Relaxed structures: Fm-3m Au(110) on P-4m2 AlGaAs2(112) [zincblende (110)]

4 cells of Au(110) on 1 of AlGaAs2(112), with [1-10] along [1-10]; the film is strained by −2.6% and −2.8% in the plane and +4.5% along its normal. The learned potential PET-MAD placed the film on the substrate, for up to three pairs of terminations. DFT then relaxed up to 6 Å on each side of the interface, with the rest of the substrate held and the rest of the film rigid, and the same atoms of each slab alone.

The interface (Al11As22Au32Ga11), relaxed in r2SCAN+rVV10:
76
Lattice="5.6511 0 0 0 8.0066 0 0 0 46.08" pbc="T T F"
As 4.044 1.961 6.556
As 4.072 5.956 6.565
Ga 5.232 3.949 7.241
Al 5.232 7.971 7.23
Ga 2.84 1.949 8.714
Al 2.84 5.964 8.689
As 1.424 3.96 8.814
As 1.417 7.957 8.8
As 4.22 1.963 10.781
Al 5.641 3.962 10.809
As 4.205 5.951 10.762
Ga 5.63 7.954 10.808
Al 2.825 1.95 12.79
As 1.413 3.95 12.788
Ga 2.825 5.953 12.79
As 1.413 7.957 12.792
As 4.238 1.955 14.79
Ga 0 3.959 14.792
As 4.238 5.963 14.794
Al 0 7.962 14.792
Ga 2.825 1.965 16.793
As 1.413 3.969 16.796
Al 2.825 5.968 16.793
As 1.413 7.968 16.791
As 4.238 1.974 18.797
Al 0 3.974 18.795
As 4.238 5.973 18.793
Ga 0 7.977 18.795
Al 2.825 1.98 20.797
As 1.413 3.979 20.794
Ga 2.825 5.983 20.797
As 1.413 7.987 20.799
As 4.254 1.966 22.784
Ga 0.006 3.975 22.811
As 4.242 5.974 22.795
Al 0.009 7.97 22.81
Ga 2.817 1.947 24.759
As 1.416 3.944 24.834
Al 2.821 5.939 24.783
As 1.433 7.949 24.815
Ga 5.612 0.022 26.759
As 4.189 2.024 26.787
Al 5.637 3.996 26.825
As 4.235 6.014 26.774
Au 3.196 1.2 28.913
Au 3.208 5.22 28.903
Au 0.462 1.15 28.953
Au 0.472 5.146 28.962
Au 1.854 3.238 30.413
Au 4.681 3.206 30.411
Au 1.85 7.241 30.417
Au 4.682 7.215 30.415
Au 3.265 1.242 31.914
Au 3.265 5.243 31.911
Au 0.44 1.254 31.969
Au 0.438 5.258 31.975
Au 1.861 3.247 33.463
Au 4.674 3.258 33.464
Au 1.862 7.251 33.466
Au 4.674 7.263 33.466
Au 0.444 1.256 34.977
Au 3.269 1.256 34.977
Au 0.444 5.259 34.977
Au 3.269 5.259 34.977
Au 1.86 3.257 36.485
Au 4.686 3.257 36.485
Au 1.86 7.26 36.485
Au 4.686 7.26 36.485
Au 0.448 1.254 38.088
Au 3.274 1.254 38.088
Au 0.448 5.257 38.088
Au 3.274 5.257 38.088
Au 1.864 3.256 39.477
Au 4.689 3.256 39.477
Au 1.864 7.259 39.477
Au 4.689 7.259 39.477

The strained slab of Fm-3m Au(110) alone (Au32), relaxed in r2SCAN+rVV10:
32
Lattice="5.6511 0 0 0 8.0066 0 0 0 24" pbc="T T F"
Au 0.456 1.227 6.768
Au 3.281 1.227 6.768
Au 0.456 5.231 6.768
Au 3.281 5.231 6.768
Au 1.868 3.229 8.155
Au 4.693 3.229 8.155
Au 1.868 7.232 8.155
Au 4.693 7.232 8.155
Au 0.454 1.227 9.745
Au 3.279 1.227 9.745
Au 0.454 5.231 9.745
Au 3.279 5.231 9.745
Au 1.866 3.229 11.232
Au 4.691 3.229 11.232
Au 1.866 7.232 11.232
Au 4.691 7.232 11.232
Au 0.452 1.227 12.771
Au 3.278 1.227 12.771
Au 0.452 5.231 12.771
Au 3.278 5.231 12.771
Au 1.869 3.228 14.279
Au 4.695 3.228 14.279
Au 1.869 7.232 14.279
Au 4.695 7.232 14.279
Au 0.457 1.225 15.882
Au 3.283 1.225 15.882
Au 0.457 5.228 15.882
Au 3.283 5.228 15.882
Au 1.872 3.228 17.271
Au 4.698 3.228 17.271
Au 1.872 7.231 17.271
Au 4.698 7.231 17.271
